Relaxed structures: In3Au on amorphous HfO2

The learned potential PET-MAD made the oxide and the electrode by melting and quenching. DFT then relaxed the atoms toward forces of 0.1 eV/Å.

A periodic stack of oxide and electrode (Au13Hf42In38O84), relaxed in r2SCAN:
177
Lattice="10.5 0 0 0 10.5 0 0 0 27.2314" pbc="T T T"
O 8.779 3.047 0.081
Hf 3.818 5.696 0.058
Hf 5.345 0.107 0.327
O 1.143 2.151 0.813
O 6.884 9.166 0.81
Hf 6.828 7.03 0.952
O 0.059 7.714 1.08
O 8.929 0.742 1.51
O 3.288 4.251 1.538
O 0.51 4.633 1.499
O 5.434 5.684 1.463
O 3.015 6.838 1.568
O 1.753 9.891 1.606
O 4.491 9.451 1.756
Hf 10.234 9.625 1.883
O 5.938 1.089 2.084
O 8.437 6.398 2.177
Hf 1.835 3.202 2.451
Hf 10.391 6.218 2.496
Hf 2.954 8.632 2.677
O 6.429 7.646 2.88
Hf 6.701 9.635 2.923
Hf 4.166 5.388 3.018
O 8.744 8.856 3.063
Hf 8.995 1.864 3.279
O 2.842 1.684 3.386
O 1.073 7.613 3.49
O 10.443 0.269 3.584
O 0.221 2.979 3.643
O 5.187 3.735 3.635
Hf 4.84 1.692 3.653
O 2.434 4.634 3.996
O 4.03 7.203 3.996
O 7.746 0.58 4.121
O 7.916 3.372 4.06
Hf 7.997 7.117 4.215
O 5.139 10.261 4.237
O 9.575 5.63 4.314
O 2.359 9.583 4.512
Hf 1.339 0.965 4.965
O 6.451 6.064 5.098
O 7.166 8.868 5.065
Hf 6.333 3.923 5.426
O 9.615 8.033 5.441
Hf 1.172 8.162 5.441
Hf 9.033 10.034 5.424
O 9.756 1.731 5.47
Hf 9.528 3.865 5.476
O 5.644 1.938 5.556
Hf 4.583 6.937 5.877
O 2.287 2.421 5.955
Hf 2.435 4.374 6.035
O 4.476 4.832 6.121
Hf 5.976 10.271 6.107
O 2.519 6.776 6.172
O 0.535 10.025 6.187
O 7.935 4.066 6.584
O 0.526 4.568 6.612
O 4.945 8.681 6.695
O 7.828 10.476 6.952
In 0.376 4.96 8.991
In 4.812 0.654 9.085
In 7.875 0.255 9.199
In 3.31 4.508 9.243
In 0.599 8.12 9.302
In 8.34 7.195 9.387
In 5.638 6.264 9.619
In 3.53 8.516 9.604
In 9.057 2.853 10.156
In 6.082 2.871 10.409
Au 6.325 8.873 10.544
In 10.49 0.22 10.784
Au 2.723 0.372 10.902
In 1.422 2.872 11.26
Au 2.409 6.567 11.3
In 10.101 6.391 11.689
In 7.43 5.07 11.755
In 4.146 4.406 12.028
In 5.539 0.544 12.13
In 8.571 9.053 12.115
In 4.797 7.627 12.463
In 1.61 8.923 12.619
Au 9.802 3.831 12.881
In 8.221 1.488 13.071
Au 3.279 1.999 13.157
In 1.314 5.508 13.868
Au 3.973 9.828 13.966
Au 5.785 5.612 14.104
Au 10.065 7.801 14.258
In 0.751 2.102 14.5
In 7.69 3.808 14.994
In 3.491 4.12 15.018
In 9.416 10.316 15.198
In 7.709 7.086 15.409
Au 1.586 9.464 15.45
In 4.151 7.58 15.604
Au 3.017 1.29 15.95
Au 9.842 5.348 15.976
In 5.579 10.376 16.152
Au 7.753 1.384 16.76
In 1.359 7 16.758
In 5.062 2.67 17.111
In 10 2.963 17.342
Au 6.154 8.044 17.484
In 3.703 5.392 17.766
In 8.494 9.505 18.144
In 1.171 9.726 18.158
In 2.023 2.129 18.333
In 7.429 3.301 18.727
In 6.478 6.017 19.239
In 4.042 8.317 19.343
O 5.672 1.601 20.114
Hf 4.257 2.944 20.408
O 8.377 10.428 20.409
O 0.15 5.172 20.759
O 5.694 9.03 20.878
O 3.003 4.539 20.975
O 7.729 6.698 20.979
Hf 1.212 3.569 21.125
O 5.123 6.508 21.066
Hf 6.574 0.261 21.239
Hf 10.145 0.026 21.336
O 2.966 1.964 21.511
O 10.404 2.021 21.507
O 1.611 9.982 21.775
O 5.401 3.929 21.881
Hf 9.33 6.018 21.925
O 9.969 8.41 22.026
Hf 6.393 7.675 22.214
Hf 4.06 5.536 22.439
O 7.379 1.602 22.598
O 8.724 4.146 22.574
O 5.062 0.475 22.844
Hf 1.389 8.196 22.826
Hf 3.11 0.454 22.905
O 2.31 6.41 22.877
O 7.186 9.481 23.049
Hf 6.886 3.445 23.099
O 1.085 3.593 23.142
O 9.752 0.324 23.276
O 8.033 7.048 23.548
O 10.462 6.303 23.629
O 5.028 7.073 23.645
O 3.137 9.005 23.552
Hf 9.885 2.422 23.658
Hf 9.007 8.908 24.039
O 3.518 4.367 24.063
Hf 6.56 0.607 24.432
Hf 1.519 5.164 24.484
O 0.583 8.783 24.496
O 5.603 2.509 24.557
O 7.125 4.717 24.641
O 2.639 1.281 24.659
O 8.127 2.291 24.82
O 10.004 4.11 24.985
Hf 8.831 5.914 25.168
Hf 4.096 8.198 25.214
O 8.155 10.189 25.342
Hf 3.786 2.871 25.451
O 5.258 9.872 25.537
O 0.137 1.739 25.698
O 2.641 6.686 25.712
O 9.184 7.801 25.783
O 2.16 3.966 26.154
Hf 6.979 3.593 26.304
O 0.296 5.874 26.262
O 2.502 9.188 26.312
Hf 0.727 7.908 26.419
O 5.001 4.043 26.625
Hf 1.791 0.559 26.743
Hf 8.89 1.014 26.692
O 6.732 1.408 26.677
O 5.135 7.171 26.658
Hf 0.198 3.699 26.925
O 7.719 5.551 26.881
O 3.711 1.323 27.032
O 10.429 10.004 27.009

A periodic stack of oxide and electrode (Au13Hf42In38O84), relaxed in r2SCAN:
177
Lattice="10.5 0 0 0 10.5 0 0 0 27.0237" pbc="T T T"
O 4.796 1.045 0.111
O 6.773 8.81 0.088
O 0.803 0.755 0.162
O 9.477 7.811 0.235
Hf 7.67 0.079 0.383
O 7.333 2.062 0.756
O 1.296 5.602 0.919
Hf 2.649 7.346 0.87
O 3.886 9.034 1.027
O 4.859 3.347 1.318
O 2.707 1.183 1.635
O 4.379 6.544 1.739
O 9.89 3.31 1.792
O 7.284 7.104 1.77
Hf 5.617 8.316 1.831
O 9.075 10.161 1.78
O 1.368 8.175 2.022
Hf 0.633 1.451 2.128
O 6.331 10.275 2.132
Hf 4.633 1.421 2.176
O 6.85 4.702 2.302
Hf 9.948 8.148 2.297
Hf 7.992 3.091 2.622
Hf 0.606 4.77 2.727
O 9.549 6.17 2.659
Hf 4.711 4.782 2.771
O 1.324 2.916 3.332
O 2.691 5.126 3.355
O 0.941 0.204 3.637
O 9.2 1.573 3.617
O 6.557 1.841 3.62
O 4.13 2.889 3.701
Hf 7.571 6.266 3.678
O 4.039 0.319 3.792
O 5.88 7.894 3.816
O 8.518 8.499 3.784
Hf 7.834 10.471 3.786
O 8.448 4.311 4.212
O 0.495 7.839 4.277
O 5.71 5.288 4.479
Hf 2.62 3.531 4.947
O 0.652 4.947 4.868
Hf 2.4 10.124 5.043
O 3.158 8.187 5.098
Hf 5.11 1.359 5.214
O 6.4 10.219 5.221
Hf 10.413 1.227 5.355
Hf 1.784 6.602 5.412
O 8.559 6.622 5.492
O 8.945 10.327 5.512
O 1.988 1.713 5.597
Hf 5.116 8.575 5.576
Hf 9.741 8.357 5.707
Hf 9.053 4.642 6.062
O 3.141 5.204 6.073
O 4.553 3.035 6.171
O 0.779 9.928 6.189
O 4.071 10.392 6.246
O 9.828 2.834 6.311
Hf 5.337 4.991 6.508
O 5.431 7.019 6.664
O 7.25 4.47 6.802
O 0.524 7.122 6.763
In 7.935 0.814 8.133
In 8.54 8.476 8.797
In 5.393 9.632 8.854
In 0.26 0.504 9.076
In 3.431 2.157 9.317
Au 4.748 4.669 9.386
In 0.516 3.433 9.633
In 9.964 6.043 9.714
In 6.69 6.46 9.826
Au 2.784 9.974 9.797
In 6.524 2.619 9.955
Au 0.455 8.537 10.336
In 3.857 7.337 10.376
Au 9.069 2.012 11.185
Au 8.104 4.647 11.324
In 2.973 4.117 11.545
In 4.907 0.579 11.562
Au 6.153 8.651 11.59
In 8.667 9.849 11.629
In 1.572 6.752 12.032
Au 0.32 4.316 12.395
In 1.892 9.943 12.425
In 5.674 4.544 12.758
In 7.803 6.898 12.961
Au 3.118 1.838 13.185
In 7.08 1.706 13.294
In 0.274 1.637 13.399
In 4.606 7.297 13.543
In 9.976 8.627 14.103
In 8.699 3.961 14.191
Au 2.211 8.195 14.602
In 6.664 9.364 14.639
In 3.966 10.285 14.945
In 2.041 3.578 15.049
In 0.736 5.968 14.992
Au 8.869 0.445 15.155
In 4.912 2.775 15.171
Au 8.649 6.319 15.611
In 6.024 5.361 15.734
In 1.102 10.211 16.335
In 10.392 2.405 16.541
In 7.376 2.342 16.716
In 3.625 6.962 16.664
Au 6.479 7.743 17.055
In 9.201 8.558 17.208
Au 3.708 4.256 17.291
In 3.687 1.29 17.539
In 6.234 10.284 17.819
In 8.888 4.76 17.895
In 1.58 4.55 19.024
In 6.142 6.399 19.422
O 9.019 2.622 20.245
O 6.874 10.257 20.201
O 1.883 2.536 20.428
Hf 3.682 1.738 20.678
O 5.598 2.479 20.668
O 4.861 7.819 20.888
Hf 7.445 1.541 20.983
Hf 8.656 4.611 21.003
O 5.016 5.163 21.056
O 0.669 0.126 21.159
O 2.146 5.774 21.218
O 7.654 6.386 21.187
O 3.888 10.449 21.323
Hf 0.208 2.057 21.477
O 10.495 4.283 21.592
Hf 5.614 9.553 21.552
O 10.033 7.466 21.839
Hf 3.804 6.528 21.98
O 7.492 3.474 22.184
O 8.968 1.141 22.354
Hf 5.456 3.813 22.373
Hf 0.445 9.216 22.432
O 6.45 0.722 22.62
O 3.835 2.502 22.595
Hf 0.695 5.931 22.596
O 2.054 7.866 22.706
Hf 8.192 7.333 22.908
O 6.49 8.544 23.136
O 1.018 2.16 23.349
O 9.063 5.492 23.293
O 3.894 4.856 23.365
O 9.161 9.134 23.474
O 6.378 5.283 23.75
O 4.32 7.31 23.927
Hf 7.84 1.039 24.092
O 1.486 4.852 24.077
Hf 2.672 3.14 24.156
O 0.966 9.789 24.338
O 6.602 2.644 24.631
Hf 8.017 4.263 24.623
O 9.144 2.557 24.718
O 0.487 7.093 24.712
Hf 2.532 8.124 24.718
Hf 4.812 5.563 25.106
O 8.052 7.594 25.079
Hf 5.842 8.736 25.117
O 2.543 1.394 25.309
Hf 0.4 1.518 25.335
O 3.97 9.464 25.307
O 6.686 0.051 25.405
Hf 9.925 8.691 25.457
O 4.12 3.694 25.623
O 9.172 0.153 25.775
O 2.859 6.422 25.945
O 0.992 3.342 25.959
Hf 0.731 5.287 26.001
O 9.178 5.241 26.088
O 5.69 6.996 26.197
O 6.668 4.7 26.262
O 1.734 8.755 26.518
Hf 5.69 2.776 26.55
Hf 2.864 0.114 26.863
Hf 7.695 6.61 26.871

A periodic stack of oxide and electrode (Au13Hf42In38O84), relaxed in r2SCAN:
177
Lattice="10.5 0 0 0 10.5 0 0 0 27.0925" pbc="T T T"
O 1.158 0.724 0.094
Hf 4.33 3.102 0.076
Hf 8.71 6.786 0.174
Hf 2.847 10.07 0.151
O 6.463 0.722 0.337
Hf 1.171 4.342 0.292
Hf 6.096 9.317 0.884
O 10.234 5.826 1.004
O 9.78 8.453 1.089
O 2.249 5.958 1.203
O 8.232 2.275 1.255
O 7.619 5.318 1.31
Hf 10.261 1.202 1.448
O 4.758 5.69 1.433
O 10.477 3.241 1.516
O 7.441 7.778 1.486
O 2.82 3.513 1.63
O 4.209 0.032 1.737
Hf 1.013 7.549 1.705
O 5.145 2.645 1.832
O 2.043 9.284 1.926
O 5.116 8.16 2.289
Hf 6.657 1.443 2.422
Hf 8.678 4.019 2.381
O 7.195 10.039 2.547
O 1.467 1.328 2.59
Hf 6.304 6.42 2.563
Hf 8.794 8.754 2.867
Hf 3.28 5.32 3.033
O 9.836 0.046 3.102
Hf 3.43 1.966 3.099
Hf 3.656 9.121 3.258
O 2.563 7.332 3.38
O 10.421 7.585 3.44
O 7.918 2.435 3.702
O 7.15 4.899 3.749
O 9.749 4.828 3.808
O 5.28 1.16 3.941
O 7.732 7.438 3.982
O 4.135 3.653 4.178
O 4.86 6.154 4.15
O 3.015 0.26 4.292
Hf 0.922 0.574 4.441
O 1.841 5.141 4.483
O 1.964 2.529 4.754
Hf 1.259 7.287 5.124
O 4.809 8.918 5.053
Hf 8.507 5.996 5.205
Hf 5.836 4.409 5.253
O 0.948 9.268 5.255
O 10.137 1.883 5.363
Hf 0.308 3.949 5.37
O 7.21 0.243 5.817
Hf 5.225 0.336 5.771
Hf 8.127 2.052 5.764
O 8.734 4.032 6.002
O 10.351 6.147 6.013
O 6.209 2.672 6.058
Hf 3.163 3.318 6.213
O 6.697 6.026 6.173
Hf 4.751 7.166 6.164
O 2.848 7.262 6.295
O 4.345 4.939 6.532
O 3.871 1.554 6.758
O 1.447 3.77 7.069
In 8.156 8.998 7.34
Au 5.311 8.894 8.312
In 8.833 1.635 8.819
In 3.652 0.544 8.953
In 0.81 3.703 9.288
In 6.348 6.541 9.25
In 0.262 9.546 9.265
In 6.569 3.614 9.407
In 9.161 5.577 9.556
In 2.889 7.91 9.669
In 6.946 10.154 10.226
Au 8.664 8.06 10.491
In 3.966 2.986 10.594
Au 2.451 5.312 10.728
Au 0.29 1.501 10.854
Au 7.642 1.993 11.419
In 0.581 7.13 11.542
In 4.643 9.514 11.799
In 1.774 9.917 11.929
In 9.503 3.972 12.144
In 9.238 10.191 12.259
In 4.389 6.211 12.412
In 6.41 4.128 12.576
In 1.825 3.501 12.782
In 7.622 6.937 12.831
Au 3.368 1.301 12.981
Au 0.456 8.637 13.998
In 7.169 1.399 14.143
Au 5.44 8.156 14.057
In 0.392 5.869 14.463
Au 8.324 4.736 14.685
Au 3.08 5.243 14.685
Au 8.111 9.327 14.655
In 4.602 3.014 14.81
In 4.728 0.036 15.207
In 1.55 0.622 15.296
In 2.845 7.929 15.255
In 9.717 2.341 15.4
In 5.84 5.658 15.787
In 8.56 7.116 16.155
In 1.687 3.654 16.557
In 0.041 9.152 16.777
In 7.088 3.058 16.918
Au 3.511 1.718 17.046
In 6.037 8.5 16.952
In 8.007 0.256 17.103
In 9.537 4.666 17.46
Au 3.913 6.564 17.588
In 3.126 9.516 17.843
In 1.243 6.663 18.093
In 4.512 3.989 18.312
O 1.066 6.641 20.415
O 4.464 4.255 20.598
O 3.971 7.882 20.731
O 1.211 2.954 20.857
O 0.962 10.114 20.909
O 6.584 6.27 20.951
O 9.393 4.78 21.162
O 9.166 8.364 21.34
Hf 0.874 4.803 21.394
O 6.712 2.697 21.532
Hf 4.514 6.127 21.522
Hf 0.645 8.236 21.527
O 6.348 9.875 21.703
Hf 0.597 1.308 21.791
Hf 7.583 4.627 21.83
Hf 7.382 7.942 21.938
O 3.768 0.947 22.052
Hf 4.704 2.911 22.129
Hf 4.204 9.353 22.061
O 9.172 1.264 22.161
O 2.742 5.404 22.399
Hf 7.235 0.997 22.648
O 5.266 7.6 22.912
O 2.317 8.782 22.855
O 5.559 4.751 22.985
O 7.988 6.354 23.116
O 0.508 4.412 23.348
O 0.331 7.155 23.291
O 1.474 1.455 23.588
O 5.613 1.806 23.659
O 8.075 4.001 23.729
O 3.484 3.159 23.795
O 7.479 8.806 23.828
O 4.675 9.84 24.054
Hf 3.561 1.097 24.251
Hf 9.637 5.707 24.273
Hf 2.302 4.746 24.355
O 0.014 9.923 24.489
O 7.839 0.743 24.625
Hf 1.446 8.329 24.687
Hf 6.545 4.813 24.809
Hf 5.722 8.318 24.797
O 2.882 6.762 24.854
O 2.428 10.119 25.231
Hf 8.773 9.456 25.289
Hf 0.457 1.41 25.376
O 5.481 6.424 25.576
O 9.696 7.598 25.553
O 0.723 5.375 25.666
O 9.526 2.707 25.823
O 8.174 5.555 25.761
O 1.677 2.978 25.891
O 6.164 3.366 26.164
O 3.893 1.37 26.347
Hf 7.755 1.895 26.284
O 3.426 4.698 26.265
O 7.148 8.637 26.33
O 4.534 8.684 26.672
O 9.188 0.344 26.798
Hf 3.666 6.671 26.76
O 1.969 8.103 26.822

A periodic stack of oxide and electrode (Au13Hf42In38O84), relaxed in r2SCAN:
177
Lattice="10.5 0 0 0 10.5 0 0 0 26.8877" pbc="T T T"
Hf 5.423 4.804 0.123
O 8.916 8.631 0.059
O 4.778 0.892 0.223
Hf 3.149 2.377 0.444
Hf 3.26 7.489 0.36
Hf 7.207 7.522 0.571
O 1.215 1.725 0.747
O 7.19 0.133 0.964
O 9.012 6.352 1.018
O 8.921 3.188 1.135
O 5.257 8.149 1.232
O 2.937 9.418 1.171
O 1.446 6.889 1.323
O 4.005 5.877 1.486
Hf 6.953 2.164 1.561
O 6.624 5.694 1.618
O 5.039 3.253 1.652
O 0.537 9.845 1.811
Hf 4.904 10.128 1.753
Hf 9.019 9.863 1.956
O 2.489 3.804 2.111
O 3.292 1.292 2.324
Hf 8.62 4.889 2.282
O 7.67 8.348 2.451
Hf 1.92 5.665 2.8
O 8.583 0.973 2.995
O 5.808 1.082 2.994
O 7.398 3.419 3.074
O 10.476 4.594 3.104
Hf 1.983 10.442 3.111
Hf 5.359 6.034 3.219
Hf 3.846 3.002 3.464
O 4.114 9.729 3.643
O 3.449 6.597 3.823
O 7.644 5.831 3.947
O 0.977 1.442 4.011
O 9.485 9.171 4.018
O 5.252 4.35 4.302
Hf 7.688 7.936 4.431
Hf 0.423 3.266 4.543
O 0.989 6.689 4.506
O 5.684 7.55 4.522
O 2.305 4.205 4.661
O 1.904 9.21 4.787
Hf 5.352 0.511 4.976
Hf 8.662 0.659 4.985
O 3.917 1.839 5.031
O 7.137 9.812 5.043
O 9.091 2.713 5.105
Hf 7.197 3.718 5.076
Hf 3.797 8.266 5.159
O 6.823 1.808 5.598
Hf 0.154 8.513 5.61
Hf 1.865 5.761 6.043
O 8.846 7.423 5.988
O 0.143 4.553 6.246
O 4.604 9.679 6.314
O 9.921 10.265 6.358
O 7.752 4.808 6.622
O 3.286 7.023 6.622
O 0.599 7.09 7.059
Hf 9.356 5.831 7.162
In 4.46 10.167 8.619
In 9.903 0.012 8.797
In 4.744 2.659 8.998
In 2.814 7.768 9.046
In 1.982 4.302 9.13
In 5.917 7.466 9.16
In 6.873 4.643 9.259
In 2.014 1.159 9.491
In 7.656 1.7 9.707
In 8.692 8.079 9.828
In 9.746 5.252 10.124
Au 4.22 5.628 10.373
Au 6.442 9.869 10.706
In 10.332 2.498 10.998
In 0.884 9.295 11.327
In 1.8 6.365 11.572
In 3.106 3.052 11.667
In 3.56 10.466 11.797
Au 7.91 4.011 11.868
In 6.005 1.8 12.109
In 5.145 7.833 12.155
Au 9.708 7.032 12.269
In 5.426 4.794 12.764
In 8.258 9.407 12.763
Au 10.388 0.692 13.171
Au 2.808 4.99 13.755
In 7.724 6.251 14.019
In 8.391 2.353 14.151
In 1.126 2.929 14.405
In 3.312 7.772 14.421
In 5.249 0.51 14.594
In 2.177 0.122 14.716
In 0.256 5.993 14.689
Au 6.339 8.503 14.712
Au 6.245 2.774 15.9
In 9.455 10.334 15.931
Au 8.573 4.449 15.988
In 4.413 4.779 16.046
Au 1.014 8.471 15.982
Au 3.424 2.134 16.191
Au 4.561 7.421 16.935
In 2.058 6.216 17.205
In 6.992 6.209 17.326
In 6.84 9.335 17.323
In 9.578 2.344 17.398
Au 1.303 0.667 17.651
In 9.516 7.927 17.861
In 5.187 1.237 18.218
In 3.327 9.383 18.424
In 2.107 3.196 18.508
In 10.091 5.094 18.457
O 8.927 1.622 19.391
O 10.479 9.023 19.85
Hf 10.386 0.428 20.216
O 5.575 2.353 20.486
Hf 7.515 2.149 20.802
O 7.829 4.054 20.797
O 3.761 8.435 20.824
O 1.71 6.293 20.88
O 5.73 6.049 21.03
Hf 0.005 7.426 21.142
O 3.323 4.42 21.249
O 6.244 10.147 21.232
Hf 3.859 6.491 21.303
O 8.416 7.718 21.27
O 8.818 0.294 21.521
O 3.269 1.125 21.49
Hf 1.295 4.457 21.849
Hf 7.573 5.8 21.806
Hf 4.366 9.982 21.911
O 0.716 0.92 22.027
Hf 4.346 2.847 22.024
O 9.835 5.643 21.968
Hf 7.491 9.167 22.411
O 0.689 8.268 22.707
O 7.62 2.074 22.822
O 10.368 3.282 22.775
O 6.89 7.278 23.201
Hf 9.573 1.377 23.256
O 2.541 3.157 23.284
O 3.763 6.859 23.28
O 2.833 9.646 23.428
Hf 2.208 1.097 23.508
O 5.34 3.79 23.468
O 5.529 9.313 23.55
O 4.403 1.232 23.595
O 7.797 4.771 23.626
O 1.406 5.459 23.562
O 8.583 10.053 23.956
Hf 9.721 4.905 24.083
Hf 1.994 7.851 24.104
Hf 6.884 3.02 24.494
Hf 5.507 7.379 24.64
O 0.506 0.97 24.725
O 9.781 6.84 24.655
O 9.016 2.711 24.924
Hf 2.837 4.648 24.915
Hf 4.731 0.018 25.167
O 6.573 1.042 25.172
O 3.88 8.522 25.532
O 2.793 0.778 25.67
O 4.309 5.965 25.71
O 1.969 6.415 25.772
O 1.051 8.652 25.792
O 6.494 8.838 25.866
Hf 7.974 10.243 25.852
O 4.194 3.488 25.995
O 6.673 6.246 25.991
O 1.735 3.49 26.051
O 10.136 4.811 26.102
Hf 10.431 6.872 26.486
Hf 10.255 2.807 26.578
O 6.784 3.358 26.576
Hf 1.087 10.453 26.649
O 9.568 0.62 26.857

A periodic stack of oxide and electrode (Au13Hf42In38O84), relaxed in r2SCAN:
177
Lattice="10.5 0 0 0 10.5 0 0 0 27.3183" pbc="T T T"
Hf 5.868 3.741 0.011
Hf 1.111 1.131 0.248
O 7.739 4.962 0.58
Hf 10.255 8.32 0.585
Hf 7.653 0.963 0.683
O 9.606 1.812 0.679
O 5.648 1.849 0.915
O 1.047 9.796 1.171
O 10.318 4.367 1.325
O 8.802 9.659 1.28
O 1.297 7.336 1.555
O 6.301 9.97 1.577
O 6.726 7.048 1.676
O 3.762 9.192 1.739
O 2.258 5.016 1.818
O 5.531 4.391 1.941
O 9.393 7.099 2.028
O 1.2 1.975 2.138
O 7.722 2.662 2.164
Hf 9.742 2.821 2.623
Hf 7.292 5.211 2.649
Hf 7.902 8.433 2.644
Hf 0.609 5.715 2.697
Hf 2.077 8.788 2.766
O 3.878 1.108 2.947
Hf 5.46 2.6 2.949
Hf 5.079 9.983 3.202
O 9.15 4.706 3.508
Hf 2.197 1.949 3.84
O 1.363 10.359 3.824
O 6.261 1.086 4.04
O 0.945 3.686 4.022
O 9.222 1.573 4.12
O 1.197 7.311 4.116
O 6.521 8.916 4.111
O 7.556 6.574 4.181
O 9.139 9.057 4.215
O 3.918 3.153 4.274
O 6.662 3.815 4.348
O 3.725 8.763 4.26
Hf 10.243 0.075 5.059
Hf 7.504 2.055 5.412
Hf 8.541 5.41 5.533
O 4.669 5.847 5.471
O 1.09 1.635 5.608
Hf 7.643 8.768 5.803
O 0.081 5.49 5.872
Hf 4.226 7.667 5.869
Hf 4.516 3.968 6.005
Hf 0.667 7.454 6.042
O 8.185 0.197 6.149
O 8.951 3.411 6.063
Hf 0.685 3.561 6.158
O 8.941 7.301 6.366
O 2.608 3.863 6.495
O 0.303 9.36 6.547
O 5.892 2.481 6.591
O 5.884 8.387 6.681
O 2.492 7.477 6.787
In 6.889 5.599 8.142
In 6.033 2.325 8.823
In 0.763 10.227 8.779
Au 0.13 3.584 9.035
In 2.727 2.433 9.249
Au 4.528 4.595 9.291
In 1.821 5.716 9.437
In 8.825 1.495 9.48
In 3.744 10.051 9.873
In 5.564 7.514 9.964
In 9.203 5.968 10.152
Au 0.815 8.075 10.542
In 8.943 9.443 11.245
In 5.91 0.852 11.471
Au 3.162 1.702 11.923
In 0.513 2.945 11.891
In 3.116 4.506 11.894
In 5.939 5.051 11.851
Au 7.704 7.198 12.18
Au 8.688 1.608 12.271
Au 0.563 5.847 12.265
In 2.08 9.675 12.493
In 5.374 8.67 12.78
In 8.664 4.414 13.202
Au 6.347 2.841 13.401
In 2.878 7.033 13.589
In 10.372 0.119 14.069
In 9.579 7.578 14.198
In 7.531 0.258 14.414
In 2.022 2.454 14.614
In 4.382 4.578 14.736
In 6.503 6.661 14.792
In 4.62 1.306 14.882
In 0.82 5.041 14.942
In 2.823 9.532 15.504
Au 5.659 9.272 15.603
In 7.456 2.882 16.019
Au 8.655 5.422 15.975
Au 2.078 7.038 16.408
Au 0.903 0.806 16.561
In 10.441 8.656 16.752
In 10.278 3.243 17.097
Au 4.944 3.017 17.157
In 4.593 7.253 17.158
In 8.737 0.486 17.342
In 2.725 4.632 17.619
In 7.593 8.098 17.565
In 6.493 5.197 17.764
In 5.824 0.329 18.001
In 10.437 5.992 18.144
In 2.928 1.55 18.236
O 7.002 5.135 19.894
O 2.523 1.823 20.498
O 0.245 6.135 20.773
Hf 6.893 6.93 20.845
O 4.946 7.142 20.973
O 9.201 3.68 21.108
O 8.594 8.059 21.128
O 7.371 1.473 21.157
O 1.982 8.584 21.243
O 10.28 10.017 21.226
O 5.143 2.876 21.334
Hf 7.261 3.562 21.29
Hf 1.725 0.152 21.371
O 6.385 9.477 21.408
O 3.821 10.237 21.392
Hf 0.071 7.92 21.575
Hf 0.346 4.423 21.774
Hf 5.534 0.812 21.885
O 2.474 4.747 21.911
Hf 8.266 10.092 22.023
Hf 3.248 2.902 22.058
Hf 3.963 8.365 22.08
O 1.043 2.459 22.427
O 7.104 5.696 22.373
O 4.118 1.536 23.322
O 7.337 3.389 23.304
O 1.648 0.025 23.352
O 9.187 0.97 23.426
O 6.69 0.525 23.527
O 0.385 5.299 23.577
O 0.183 7.936 23.572
O 2.791 7.532 23.707
O 8.217 8.952 23.65
O 4.569 5.649 23.81
O 4.973 8.768 23.806
Hf 2.518 5.373 23.906
Hf 0.348 1.607 24.143
Hf 6.502 5.105 24.213
O 2.743 3.404 24.271
Hf 7.681 1.942 24.726
O 6.597 7.142 24.827
Hf 1.609 9.026 24.795
Hf 6.72 9.345 24.832
Hf 9.851 6.641 25.045
O 9.54 2.815 25.071
O 5.751 3.164 25.177
Hf 4.039 2.088 25.34
Hf 4.447 7.268 25.251
O 8.27 5.286 25.391
O 0.681 0.24 25.696
O 5.229 0.448 25.687
O 2.845 5.961 25.852
O 3.236 8.853 26.021
O 7.761 0.238 26.068
O 0.622 7.931 26.085
O 0.23 5.394 26.314
O 5.542 5.574 26.359
O 8.739 7.715 26.493
O 5.694 8.415 26.634
O 7.601 2.719 26.697
O 1.076 2.978 26.677
Hf 9.424 3.862 26.843
O 3.045 0.971 26.921
O 3.825 3.531 26.93
Hf 7.077 6.741 26.988
Hf 2.129 4.619 27.234
Hf 4.44 9.982 27.268
